Relaxed structures from a DFT study of interstitial H near the interface of SiO2 on Si(001) (model 2)

They can include metastable forms and reference structures, such as a clean host or a free molecule. Learned potentials proposed many of the starting structures, and made any amorphous part.

A periodic cell (H7O84Si167, charge -1), relaxed in r2SCAN:
258
Lattice="12.1738 0 0 0 12.1738 0 0.0833 -0.0539 29.9199" pbc="T T T"
H 12.149 8.167 0.052
Si 9.079 7 0.229
Si 7.008 10.739 0.544
O 7.867 8.033 0.589
Si 4.111 5.237 0.655
Si 0.903 0.419 0.781
H 3.593 1.272 0.989
Si 9.938 3.172 1.042
O 3.851 6.792 1.043
O 8.543 5.727 1.071
Si 11.173 7.794 1.092
O 2.014 11.438 1.141
Si 10.838 11.699 1.131
Si 4.983 1.781 1.166
Si 12.152 4.126 1.194
Si 7.3 8.851 1.92
O 2.974 9.107 1.877
Si 6.136 0.057 2.207
Si 1.101 2.356 2.256
Si 8.713 4.685 2.322
Si 9.875 1.227 2.366
Si 4.74 3.751 2.357
Si 3.53 7.652 2.395
Si 10.97 9.731 2.405
Si 2.496 10.575 2.44
Si 12.046 6.09 2.457
Si 5.58 7.993 3.491
Si 7.933 0.682 3.595
Si 2.939 3.007 3.643
Si 6.712 4.291 3.563
Si 9.031 9.207 3.589
Si 4.34 11.506 3.598
Si 1.786 6.688 3.693
Si 11.597 1.825 3.808
Si 0.607 10.246 3.799
Si 10.289 5.506 3.86
Si 6.103 6.139 4.909
Si 3.658 1.173 4.955
Si 7.3 2.478 4.979
Si 2.384 4.841 5.029
Si 4.927 9.719 4.993
Si 8.486 11.014 4.985
Si 10.964 3.658 5.14
Si 9.64 7.397 5.051
Si 1.202 8.452 5.143
Si 0.022 12.135 5.09
Si 5.473 1.835 6.332
Si 4.269 5.487 6.308
Si 1.87 0.578 6.391
Si 9.103 3.043 6.412
Si 7.849 6.723 6.394
Si 11.498 7.912 6.435
Si 3.088 9.106 6.382
Si 6.697 10.372 6.377
Si 10.324 11.552 6.382
Si 0.61 4.272 6.467
Si 6.084 0.018 7.721
Si 9.73 1.202 7.748
Si 4.872 3.663 7.705
Si 8.494 4.885 7.75
Si 3.659 7.284 7.734
Si 1.243 2.407 7.76
Si 12.135 6.095 7.801
Si 7.27 8.548 7.755
Si 10.933 9.751 7.776
Si 2.467 10.934 7.752
Si 7.911 0.59 9.097
Si 11.577 1.785 9.107
Si 3.061 3.041 9.107
Si 6.681 4.257 9.111
Si 10.312 5.469 9.142
Si 1.82 6.72 9.114
Si 5.453 7.928 9.117
Si 9.101 9.132 9.114
Si 0.616 10.346 9.108
Si 4.28 11.579 9.104
Si 2.436 4.879 10.448
Si 3.662 1.208 10.484
Si 7.283 2.396 10.454
Si 10.938 3.606 10.454
Si 6.092 6.108 10.461
Si 9.72 7.325 10.478
Si 1.216 8.543 10.497
Si 4.86 9.765 10.479
Si 8.519 10.954 10.482
Si 12.191 12.144 10.505
Si 9.112 2.964 11.805
Si 0.596 4.253 11.781
Si 4.27 5.487 11.806
Si 7.905 6.734 11.84
Si 11.538 7.944 11.846
Si 6.689 10.373 11.833
Si 1.856 0.571 11.87
Si 5.481 1.795 11.859
Si 3.037 9.19 11.858
Si 10.358 11.509 11.863
Si 1.245 2.445 13.134
Si 8.497 4.829 13.084
Si 12.12 6.074 13.124
Si 3.684 7.339 13.133
Si 9.708 1.139 13.205
Si 4.9 3.662 13.167
Si 7.346 8.604 13.211
Si 10.976 9.725 13.317
Si 2.427 10.947 13.344
Si 6.032 12.13 13.258
Si 11.595 1.795 14.447
Si 1.801 6.738 14.374
Si 3.08 3.041 14.493
Si 6.74 4.266 14.522
Si 10.268 5.427 14.459
Si 5.514 7.959 14.505
Si 7.869 0.517 14.596
Si 9.132 9.166 14.697
Si 4.266 11.499 14.746
Si 0.596 10.347 14.762
Si 2.54 4.981 15.688
Si 10.968 3.6 15.774
Si 6.352 6.201 15.809
Si 7.4 2.444 15.851
Si 9.401 7.113 15.865
Si 12.145 0.144 16.015
Si 3.665 1.283 15.953
Si 1.162 8.348 15.969
Si 4.861 9.566 16.116
Si 8.486 10.981 16.156
O 7.867 6.653 16.43
Si 0.607 4.482 16.948
Si 4.224 6.026 17.028
Si 11.488 7.29 17.121
Si 5.563 1.981 17.191
Si 9.352 2.602 17.188
Si 10.099 0.269 17.255
Si 1.794 0.91 17.336
Si 3.214 8.216 17.293
Si 6.752 9.943 17.546
O 12.12 5.854 17.598
O 5.31 3.32 18.082
O 6.023 0.833 18.237
H 2.162 11.954 18.227
Si 1.456 2.994 18.507
O 11.343 8.098 18.517
O 9.144 3.379 18.645
Si 4.268 4.394 18.701
O 3.012 8.512 18.901
O 2.885 3.604 19.034
Si 6.022 11.596 19.015
O 9.889 10.152 19.199
O 8.848 7.823 19.418
Si 7.294 8.372 19.354
Si 10.479 11.645 19.416
O 6.271 7.101 19.51
Si 10.251 8.632 19.558
O 4.528 11.359 19.608
O 0.472 2.9 19.791
O 12.052 11.661 19.859
O 4.88 4.921 20.101
Si 8.909 3.209 20.246
O 7.06 11.696 20.26
O 7.891 1.98 20.483
Si 2.954 8.315 20.512
H 7.083 9.193 20.568
O 9.64 0.068 20.669
Si 5.396 6.342 20.67
O 2.324 0.009 20.785
O 1.456 7.895 20.949
Si 8.109 0.474 21.031
O 10.317 2.869 20.959
O 8.26 4.501 20.977
O 4.089 7.253 21.003
O 10.986 8.63 20.984
Si 3.658 11.265 20.966
Si 11.9 2.726 21.207
O 3.26 9.726 21.218
Si 0.752 12.075 21.176
Si 12.211 7.881 21.736
O 0.165 1.28 21.774
O 11.74 6.341 21.812
O 6.325 5.972 21.951
O 4.56 11.736 22.207
O 0.15 3.821 22.294
Si 7.378 4.779 22.329
O 0.665 10.935 22.288
H 7.915 0.365 22.477
O 6.652 3.393 22.773
Si 12.05 5.257 22.962
O 0.129 8.6 23.192
O 8.305 5.234 23.579
Si 12.235 10.181 23.571
O 1.213 5.756 23.697
Si 4.628 0 23.76
O 5.016 1.559 23.752
O 10.729 10.729 23.79
O 10.867 5.271 24.039
Si 6.174 2.612 24.121
O 3.173 11.905 24.419
Si 9.464 4.783 24.637
O 5.737 11.358 24.58
O 9.557 3.172 24.753
O 8.23 10.636 24.783
O 7.379 1.81 24.851
O 6.355 8.85 24.933
O 0.997 10.474 24.864
O 3.314 5.231 25.002
O 5.705 6.304 25.032
Si 9.752 11.088 25.042
O 5.542 3.714 25.098
O 9.722 0.529 25.218
Si 1.727 5.39 25.174
Si 6.746 10.367 25.341
Si 8.878 1.897 25.5
Si 4.801 5.059 25.547
Si 2.416 10.963 25.49
O 1.048 3.966 25.588
Si 6.114 7.596 25.911
O 3.343 9.694 25.877
O 9.252 5.497 26.076
O 1.338 6.609 26.169
O 10.342 10.133 26.206
O 2.975 2.55 26.518
O 0.497 1.536 26.776
Si 1.41 2.895 26.756
O 7.468 7.314 26.75
O 4.903 7.901 26.94
O 2.17 11.753 26.875
O 6.637 10.498 26.962
O 8.826 2.2 27.063
H 3.528 2.139 27.187
O 4.753 5.084 27.158
Si 8.341 6.062 27.292
Si 3.767 8.987 27.286
O 12.062 8.472 27.461
Si 1.134 7.409 27.566
Si 11.149 9.828 27.561
Si 0.896 0.212 27.655
O 7.34 4.887 27.755
O 12.026 11.169 27.835
O 2.465 8.272 27.921
O 5.696 2.874 28.104
O 1.138 3.659 28.14
Si 5.847 4.478 28.175
O 5.537 0.296 28.276
O 4.418 10.059 28.32
O 9.025 12.07 28.271
Si 5.842 10.868 28.355
Si 9.183 1.632 28.566
O 9.214 6.582 28.558
H 10.662 1.349 28.721
O 0.947 6.257 28.703
O 10.045 9.674 28.759
O 1.306 0.731 29.135
Si 6.109 1.623 29.058
Si 1.314 4.767 29.286
O 7.67 1.556 29.377
O 9.491 3.111 29.436
Si 9.317 11.015 29.452
O 5.509 5.104 29.624
O 2.884 4.696 29.75

A periodic cell (H7O84Si167, charge -1), relaxed in r2SCAN:
258
Lattice="12.1738 0 0 0 12.1738 0 0.0833 -0.0539 29.9199" pbc="T T T"
H 12.1 8.114 0.021
Si 9.039 6.925 0.235
O 2.66 5.144 0.28
Si 7.008 10.72 0.601
O 7.825 7.9 0.723
Si 0.871 0.376 0.772
Si 4.178 5.339 0.77
O 8.577 5.542 0.945
Si 10.056 2.944 1.063
Si 0.025 4.014 1.095
Si 11.156 7.71 1.078
O 2.038 11.429 1.086
H 3.52 1.251 1.174
Si 4.906 1.783 1.234
O 4.249 6.912 1.151
Si 10.881 11.598 1.25
O 3.026 9.116 1.876
Si 7.306 8.824 1.993
Si 6.144 0.068 2.23
Si 8.749 4.543 2.228
Si 1.126 2.299 2.268
Si 4.766 3.768 2.406
Si 12.079 5.989 2.382
Si 3.629 7.701 2.442
Si 2.51 10.584 2.401
Si 9.919 1.111 2.489
Si 10.995 9.616 2.452
Si 6.765 4.258 3.562
Si 1.823 6.651 3.623
Si 5.616 8.035 3.605
Si 9.048 9.165 3.633
Si 4.34 11.508 3.61
Si 7.931 0.657 3.651
Si 2.944 3.004 3.663
Si 10.311 5.424 3.788
Si 0.645 10.214 3.793
Si 11.651 1.802 3.863
Si 6.146 6.115 4.923
Si 3.674 1.171 4.971
Si 7.32 2.466 5.016
Si 2.4 4.842 5.028
Si 9.664 7.315 5.028
Si 8.503 10.981 5.021
Si 1.245 8.407 5.113
Si 4.944 9.756 5.055
Si 0.058 12.093 5.11
Si 10.982 3.637 5.154
Si 4.294 5.469 6.309
Si 1.896 0.554 6.41
Si 5.486 1.823 6.356
Si 9.128 3.026 6.436
Si 7.884 6.688 6.41
Si 11.528 7.873 6.405
Si 3.1 9.083 6.395
Si 6.722 10.372 6.427
Si 10.349 11.531 6.398
Si 0.629 4.267 6.472
Si 4.884 3.652 7.72
Si 3.686 7.265 7.742
Si 6.106 0.016 7.755
Si 9.752 1.181 7.764
Si 1.257 2.393 7.762
Si 8.513 4.862 7.776
Si 12.154 6.082 7.809
Si 7.293 8.522 7.766
Si 10.952 9.711 7.765
Si 2.482 10.909 7.768
Si 7.933 0.583 9.12
Si 11.595 1.772 9.117
Si 3.071 3.026 9.116
Si 6.694 4.24 9.128
Si 1.84 6.705 9.119
Si 5.474 7.906 9.127
Si 9.122 9.11 9.12
Si 0.625 10.323 9.111
Si 4.295 11.558 9.119
Si 10.333 5.457 9.156
Si 3.671 1.191 10.491
Si 7.297 2.384 10.474
Si 10.952 3.592 10.464
Si 2.447 4.864 10.457
Si 6.105 6.09 10.477
Si 9.733 7.309 10.493
Si 1.23 8.526 10.505
Si 4.876 9.744 10.489
Si 8.535 10.936 10.489
Si 12.201 12.125 10.508
Si 9.126 2.954 11.818
Si 0.607 4.24 11.79
Si 4.279 5.472 11.816
Si 6.701 10.358 11.841
Si 1.864 0.555 11.873
Si 5.487 1.781 11.868
Si 7.915 6.719 11.855
Si 11.55 7.933 11.856
Si 3.049 9.174 11.866
Si 10.37 11.496 11.871
Si 1.253 2.43 13.138
Si 8.502 4.812 13.1
Si 12.127 6.061 13.129
Si 3.692 7.323 13.142
Si 9.719 1.126 13.213
Si 4.904 3.646 13.178
Si 7.352 8.592 13.22
Si 10.981 9.715 13.327
Si 2.433 10.935 13.348
Si 6.035 12.116 13.264
Si 1.806 6.723 14.378
Si 11.608 1.781 14.454
Si 3.08 3.031 14.502
Si 6.74 4.249 14.536
Si 10.276 5.416 14.464
Si 5.518 7.952 14.514
Si 7.874 0.504 14.594
Si 9.134 9.156 14.708
Si 0.602 10.339 14.768
Si 4.264 11.494 14.754
Si 2.537 4.969 15.701
Si 10.98 3.589 15.775
Si 6.352 6.192 15.814
Si 7.396 2.418 15.858
Si 9.402 7.1 15.867
Si 12.151 0.132 16.029
Si 3.654 1.277 15.966
Si 1.163 8.337 15.963
Si 4.852 9.562 16.12
Si 8.479 10.975 16.162
O 7.868 6.64 16.433
Si 0.605 4.474 16.972
Si 4.221 6.028 17.028
Si 11.488 7.283 17.111
Si 10.094 0.263 17.248
Si 5.555 1.968 17.202
Si 9.357 2.593 17.173
Si 3.204 8.214 17.298
Si 1.788 0.905 17.366
O 12.117 5.852 17.606
Si 6.729 9.964 17.554
O 5.331 3.339 18.05
O 5.951 0.838 18.29
H 2.177 11.953 18.253
Si 1.458 2.997 18.544
O 11.339 8.12 18.487
O 9.163 3.384 18.621
Si 4.28 4.393 18.688
O 2.985 8.514 18.902
O 2.911 3.586 19.022
Si 5.995 11.595 19.057
O 9.89 10.161 19.199
Si 7.28 8.382 19.333
O 8.832 7.827 19.354
Si 10.482 11.654 19.407
O 6.242 7.123 19.484
Si 10.234 8.63 19.527
O 4.525 11.326 19.692
O 12.061 11.707 19.821
O 0.521 2.951 19.864
O 4.896 4.916 20.086
Si 8.921 3.216 20.22
O 7.066 11.701 20.273
O 7.906 1.984 20.452
Si 2.911 8.29 20.511
Si 5.381 6.351 20.646
H 7.099 9.187 20.563
O 9.65 0.073 20.667
O 2.314 -0.018 20.863
O 10.324 2.878 20.942
O 8.263 4.516 20.931
O 1.413 7.843 20.924
Si 8.121 0.487 21.026
O 4.058 7.232 20.984
O 10.945 8.586 20.959
Si 3.64 11.223 21.044
Si 11.898 2.735 21.249
O 3.202 9.688 21.248
Si 0.723 12.066 21.183
Si 12.165 7.831 21.712
O 0.15 1.274 21.788
O 11.681 6.292 21.788
O 6.326 5.995 21.918
O 0.525 10.89 22.235
Si 7.366 4.786 22.273
O 4.54 11.647 22.304
O 0.088 3.8 22.39
H 7.931 0.399 22.474
O 6.624 3.396 22.678
Si 12.001 5.269 22.994
O 0.069 8.549 23.163
O 8.28 5.222 23.536
Si 12.18 10.127 23.553
O 4.995 1.569 23.714
O 1.163 5.826 23.677
Si 4.601 0.008 23.834
O 10.675 10.647 23.853
Si 6.143 2.643 24.039
O 10.826 5.338 24.084
O 3.151 11.948 24.493
Si 9.412 4.831 24.638
O 5.755 11.445 24.69
O 7.36 1.859 24.776
O 9.547 3.225 24.789
O 3.343 5.376 24.831
O 1.004 10.413 24.775
O 5.556 3.792 24.995
O 5.721 6.389 24.992
O 6.321 8.925 25.012
O 8.258 10.639 24.996
O 9.704 0.573 25.146
Si 1.772 5.557 25.14
Si 9.794 11.115 25.137
Si 8.849 1.917 25.428
Si 4.795 5.134 25.427
Si 6.735 10.422 25.453
Si 2.267 11.081 25.548
O 1.137 4.203 25.732
Si 6.011 7.656 25.948
O 3.139 2.571 26.14
O 9.105 5.55 26.056
O 1.448 6.821 26.096
O 3.227 9.884 26.079
O 10.495 10.358 26.367
Si 1.705 3.049 26.742
H 3.847 2.417 26.774
O 1.757 11.955 26.76
O 0.609 1.937 26.94
O 7.295 7.32 26.876
O 4.735 7.941 26.896
O 8.718 2.149 27.018
O 4.696 5.134 27.044
O 6.606 10.523 27.079
H 11.226 0.457 27.326
Si 8.207 6.057 27.305
Si 3.649 9.035 27.386
O 11.919 8.352 27.478
Si 1.084 7.426 27.556
Si 0.481 0.368 27.662
O 7.25 4.813 27.745
Si 11.221 9.824 27.724
O 5.425 2.866 28.014
O 2.367 8.305 28.045
Si 5.71 4.468 28.093
O 2.014 3.79 28.161
O 5.429 0.262 28.34
O 0.12 10.86 28.275
O 9.134 0.048 28.512
Si 8.828 1.637 28.529
O 4.398 9.992 28.474
Si 5.784 10.841 28.46
O 0.882 6.17 28.582
O 9.111 6.559 28.554
O 9.941 9.694 28.787
Si 5.826 1.67 29.044
O 1.031 0.857 29.18
O 7.417 1.809 29.302
Si 1.443 4.794 29.267
O 9.851 2.543 29.39
O 5.385 5.048 29.552
Si 9.347 11.006 29.595

A periodic cell (H7O84Si167, charge -1), relaxed in r2SCAN:
258
Lattice="12.1738 0 0 0 12.1738 0 0.0833 -0.0539 29.9199" pbc="T T T"
Si 8.954 6.937 0.234
Si 7.043 10.811 0.599
Si 4.056 5.217 0.678
O 7.728 7.901 0.674
Si 0.984 0.391 0.818
O 8.52 5.552 0.951
H 3.449 1.255 1.148
Si 10.009 2.994 1.102
O 3.735 6.751 1.077
Si 11.074 7.739 1.064
Si 12.151 4.079 1.216
O 2.081 11.409 1.182
Si 4.853 1.722 1.258
Si 10.932 11.68 1.289
Si 7.206 8.887 1.907
O 2.943 9.073 1.934
Si 6.036 12.146 2.231
Si 1.116 2.332 2.294
Si 8.678 4.57 2.25
Si 4.709 3.739 2.381
Si 11.992 6.061 2.446
Si 3.484 7.613 2.444
Si 10.919 9.65 2.42
Si 9.858 1.141 2.487
Si 2.483 10.539 2.502
Si 5.546 7.959 3.508
Si 7.844 0.629 3.619
Si 6.694 4.251 3.562
Si 8.953 9.179 3.586
Si 2.919 3.01 3.695
Si 1.725 6.662 3.716
Si 4.283 11.496 3.683
Si 10.227 5.449 3.823
Si 0.56 10.205 3.81
Si 11.607 1.8 3.86
Si 6.074 6.107 4.916
Si 3.612 1.164 5.012
Si 7.268 2.445 4.998
Si 9.589 7.355 5.029
Si 4.89 9.678 5.024
Si 8.447 10.978 5.006
Si 2.342 4.833 5.066
Si 12.174 12.095 5.123
Si 10.935 3.642 5.154
Si 1.161 8.425 5.169
Si 4.245 5.462 6.327
Si 1.832 0.559 6.436
Si 5.442 1.817 6.363
Si 9.073 3.02 6.425
Si 7.817 6.692 6.402
Si 11.447 7.878 6.434
Si 3.052 9.079 6.407
Si 6.663 10.338 6.401
Si 10.287 11.53 6.398
Si 0.57 4.258 6.496
Si 6.06 -0.007 7.739
Si 4.839 3.644 7.731
Si 9.703 1.183 7.764
Si 1.199 2.39 7.789
Si 8.467 4.864 7.763
Si 12.101 6.083 7.821
Si 3.637 7.261 7.753
Si 7.246 8.519 7.77
Si 10.898 9.723 7.78
Si 2.442 10.909 7.777
Si 7.886 0.573 9.111
Si 11.541 1.77 9.133
Si 3.027 3.022 9.127
Si 6.654 4.243 9.127
Si 1.794 6.703 9.127
Si 5.429 7.909 9.133
Si 9.074 9.111 9.127
Si 0.584 10.322 9.117
Si 4.258 11.559 9.122
Si 10.282 5.452 9.16
Si 3.638 1.189 10.498
Si 7.262 2.383 10.466
Si 10.912 3.595 10.475
Si 2.41 4.865 10.462
Si 6.069 6.094 10.479
Si 9.7 7.312 10.493
Si 1.197 8.528 10.51
Si 4.843 9.748 10.496
Si 8.498 10.938 10.493
Si 12.166 12.123 10.517
Si 9.088 2.956 11.821
Si 0.575 4.244 11.797
Si 4.243 5.477 11.82
Si 6.671 10.361 11.847
Si 1.834 0.552 11.882
Si 5.46 1.784 11.867
Si 7.885 6.727 11.853
Si 11.521 7.93 11.857
Si 3.018 9.18 11.871
Si 10.337 11.492 11.874
Si 1.233 2.434 13.14
Si 8.482 4.827 13.096
Si 12.105 6.068 13.139
Si 3.662 7.331 13.148
Si 9.691 1.127 13.209
Si 4.885 3.653 13.172
Si 7.332 8.595 13.225
Si 10.964 9.712 13.327
Si 6.015 12.122 13.267
Si 2.411 10.935 13.361
Si 11.582 1.784 14.444
Si 1.779 6.739 14.396
Si 3.07 3.03 14.499
Si 6.721 4.272 14.524
Si 10.255 5.426 14.472
Si 5.498 7.952 14.513
Si 7.854 0.514 14.599
Si 9.125 9.156 14.708
Si 0.58 10.335 14.778
Si 4.253 11.498 14.757
Si 2.538 4.976 15.687
Si 7.392 2.452 15.839
Si 10.961 3.59 15.767
Si 6.336 6.2 15.821
Si 9.388 7.108 15.887
Si 12.139 0.142 16.016
Si 3.661 1.283 15.97
Si 1.137 8.344 16.005
Si 4.848 9.562 16.119
Si 8.488 10.981 16.152
O 7.851 6.648 16.447
Si 0.611 4.454 16.932
Si 4.21 6.029 17.036
Si 10.092 0.287 17.243
Si 5.57 1.997 17.192
Si 9.342 2.605 17.177
Si 11.471 7.258 17.164
Si 1.79 0.893 17.348
Si 3.203 8.224 17.31
Si 6.757 9.94 17.523
O 12.117 5.815 17.586
O 5.322 3.329 18.097
O 6.073 0.855 18.226
H 2.165 11.922 18.216
Si 1.461 2.986 18.505
O 9.134 3.368 18.641
O 11.325 7.966 18.612
Si 4.266 4.399 18.703
O 3.01 8.537 18.918
O 2.892 3.593 19.029
Si 6.054 11.604 18.975
O 10.033 10.168 19.109
Si 7.262 8.409 19.37
Si 10.538 11.68 19.39
O 6.277 7.102 19.483
O 8.828 7.926 19.521
Si 10.274 8.66 19.596
O 4.552 11.377 19.552
O 0.478 2.952 19.794
O 12.111 11.772 19.832
O 4.861 4.944 20.106
Si 8.917 3.188 20.241
O 7.104 11.673 20.213
O 7.908 1.956 20.499
Si 2.977 8.364 20.532
H 6.948 9.215 20.572
O 9.672 0.031 20.659
Si 5.398 6.365 20.654
O 2.401 0.075 20.789
O 10.324 2.831 20.945
Si 3.729 11.312 20.939
Si 8.14 0.44 21.012
O 8.283 4.491 20.972
O 4.11 7.293 21.01
O 1.482 7.961 21
O 11.014 8.735 21.022
Si 0.82 -0.028 21.155
Si 11.908 2.762 21.207
O 3.314 9.781 21.22
O 0.238 1.34 21.79
O 11.725 6.438 21.846
Si 12.231 7.969 21.775
O 6.349 5.997 21.922
O 4.714 11.791 22.122
O 0.721 10.972 22.229
O 0.083 3.892 22.285
Si 7.379 4.79 22.301
H 7.936 0.305 22.455
O 6.621 3.417 22.727
Si 12.011 5.323 22.97
O 0.157 8.691 23.232
Si 0.114 10.289 23.547
O 8.281 5.219 23.581
Si 4.739 0.009 23.691
O 1.179 5.781 23.713
O 10.774 10.865 23.707
O 5.024 1.592 23.756
Si 6.185 2.647 24.089
O 10.831 5.344 24.056
O 3.279 11.819 24.26
O 5.867 11.415 24.538
Si 9.447 4.789 24.635
O 9.608 3.177 24.724
O 7.409 1.831 24.778
O 3.317 5.068 24.834
O 1.046 10.631 24.829
O 5.595 6.385 24.923
O 6.373 8.902 24.943
O 8.323 10.605 24.86
Si 9.835 11.124 25.007
O 5.636 3.765 25.107
Si 1.754 5.303 25.132
O 9.732 0.554 25.276
Si 4.784 5.084 25.45
Si 6.804 10.403 25.374
Si 2.514 11.02 25.429
Si 8.884 1.926 25.45
O 1.014 3.909 25.551
Si 6.063 7.62 25.86
O 3.302 9.676 25.859
O 9.184 5.412 26.105
O 10.58 10.201 26.101
O 1.516 6.49 26.203
O 2.993 2.598 26.54
Si 1.423 2.877 26.747
O 7.394 7.231 26.685
O 2.483 11.953 26.75
O 0.581 1.469 26.789
O 4.898 7.94 26.926
O 8.752 2.28 27.015
O 6.658 10.565 26.986
O 4.674 5.194 27.06
H 3.672 2.625 27.229
Si 8.229 5.991 27.283
O 12.086 8.305 27.348
Si 3.759 9.017 27.281
Si 11.439 9.794 27.4
Si 1.158 0.162 27.61
Si 1.215 7.324 27.556
O 0.445 10.876 27.603
O 7.213 4.801 27.733
O 2.482 8.264 27.935
O 5.237 2.953 28.105
O 1.082 3.641 28.119
Si 5.67 4.529 28.137
O 5.556 0.337 28.272
O 4.409 10.108 28.286
H 11.115 0.273 28.368
Si 5.855 10.892 28.412
O 9.072 6.554 28.548
O 8.823 0.182 28.576
Si 8.711 1.806 28.55
O 10.365 10.015 28.606
O 0.981 6.22 28.727
O 1.389 0.637 29.146
Si 5.766 1.732 29.065
Si 10.162 11.576 29.111
O 7.322 2.144 29.28
Si 1.295 4.713 29.292
O 9.823 2.603 29.416
O 5.418 5.176 29.588
O 2.859 4.606 29.763
H 12.089 8.046 29.9
